Relaxed structures: InAs/In0.0625Al0.375Ga0.5625As0.1875Sb0.8125 on InP(001)

Each layer is strained to the substrate's lattice, and an alloy is one quasirandom cell.

Bulk In0.0625Al0.375Ga0.5625As0.1875Sb0.8125, strained in its (001) plane (6 Al, 3 As, 9 Ga, 1 In and 13 Sb atoms), relaxed in r2SCAN+rVV10:
32
Lattice="8.3226 0 0 0 8.3226 0 0 0 12.473" pbc="T T T"
Al 4.165 8.29 0.786
Al 8.322 8.305 0.795
Ga 4.227 4.173 0.875
Al 8.218 4.16 0.906
Sb 2.094 0.01 2.412
Sb 6.232 0.019 2.382
As 6.208 4.132 2.361
Sb 2.093 4.157 2.385
Al 6.231 6.127 3.805
Al 6.138 2.187 3.911
Ga 2.084 6.221 3.932
Ga 2.183 2.114 4.02
Sb 4.178 6.226 5.443
Sb 8.299 6.202 5.434
As 4.197 2.131 5.467
Sb 8.298 2.129 5.458
Ga 4.162 0.096 6.89
Ga 4.221 4.105 6.99
Al 0.023 8.316 6.974
Ga 8.255 4.178 7.078
As 6.219 4.232 8.446
Sb 6.223 8.251 8.469
Sb 2.119 0.02 8.571
Sb 2.098 4.143 8.557
In 6.245 2.177 10.035
Ga 6.221 6.139 10.005
Ga 2.104 6.217 10.134
Ga 2.091 2.103 10.166
Sb 4.204 6.191 11.679
Sb 8.283 6.195 11.664
Sb 0.048 2.108 11.764
Sb 4.125 2.106 11.772

A superlattice of the two layers (11 Al, 29 As, 12 Ga, 25 In and 19 Sb atoms), relaxed in r2SCAN:
96
Lattice="8.3226 0 0 0 8.3226 0 0 0 37.636" pbc="T T T"
In 4.193 0.093 0.707
In 4.159 4.075 0.741
In 8.297 0.013 0.807
In 0.013 4.144 0.852
As 2.111 0.022 2.316
As 6.215 0.026 2.371
As 2.117 4.138 2.377
As 6.216 4.137 2.368
In 6.217 6.241 3.925
In 2.111 6.258 3.912
In 2.086 2.063 3.958
In 6.24 2.084 3.976
As 0.006 2.078 5.538
As 4.158 2.077 5.548
As 0.006 6.246 5.483
As 4.16 6.246 5.535
In 0.003 4.177 7.096
In 4.159 4.165 7.116
In 0.001 8.308 7.1
In 4.162 8.32 7.122
As 2.075 4.166 8.691
As 6.247 4.166 8.691
As 2.075 8.32 8.692
As 6.248 8.32 8.692
In 2.078 2.082 10.27
In 6.243 2.079 10.274
In 2.079 6.243 10.274
In 6.242 6.245 10.278
As 0.002 2.076 11.857
As 4.157 2.077 11.859
As 0.002 6.248 11.856
As 4.157 6.248 11.856
In 0.013 0 13.446
In 4.161 4.167 13.433
In 8.319 4.163 13.426
In 4.144 8.32 13.452
As 2.074 4.17 15.007
As 6.244 4.171 15.008
As 6.243 8.316 15.008
As 2.074 8.318 15.063
In 2.076 2.113 16.608
In 6.237 2.081 16.568
In 2.064 6.214 16.633
In 6.253 6.245 16.599
As 4.175 2.102 18.181
As 8.298 2.102 18.189
As 4.175 6.223 18.197
As 8.303 6.226 18.253
Al 4.154 0.007 19.494
Al 8.321 0.034 19.535
Al 8.213 4.131 19.6
Ga 4.232 4.156 19.581
Sb 2.098 0.046 21.135
Sb 6.218 0.03 21.1
Sb 2.088 4.129 21.085
As 6.214 4.128 21.072
Al 6.229 6.13 22.51
Al 6.137 2.189 22.631
Ga 2.084 6.221 22.61
Ga 2.188 2.122 22.759
Sb 4.171 6.221 24.146
Sb 8.304 6.201 24.133
As 4.203 2.133 24.197
Sb 8.295 2.128 24.181
Ga 4.159 0.088 25.611
Ga 4.22 4.109 25.714
Al 0.023 8.308 25.689
Ga 8.257 4.182 25.791
As 6.223 4.23 27.166
Sb 6.223 8.244 27.188
Sb 2.115 0.019 27.295
Sb 2.095 4.146 27.282
Ga 6.222 6.131 28.729
In 6.245 2.174 28.76
Ga 2.092 2.105 28.894
Ga 2.104 6.218 28.863
Sb 4.207 6.183 30.407
Sb 8.282 6.19 30.391
Sb 0.049 2.114 30.497
Sb 4.125 2.11 30.508
Al 4.177 8.282 31.982
Al 8.313 8.3 31.989
Ga 4.22 4.175 32.098
Al 8.224 4.164 32.119
Sb 6.235 0.011 33.592
As 6.214 4.13 33.575
Sb 2.088 4.169 33.624
Sb 2.095 8.313 33.585
Al 6.241 6.12 35.028
Al 6.145 2.181 35.124
Ga 2.186 2.076 35.201
Ga 2.075 6.25 35.174
As 4.189 2.101 36.632
Sb 8.315 2.101 36.639
Sb 4.193 6.228 36.658
Sb 8.285 6.217 36.674
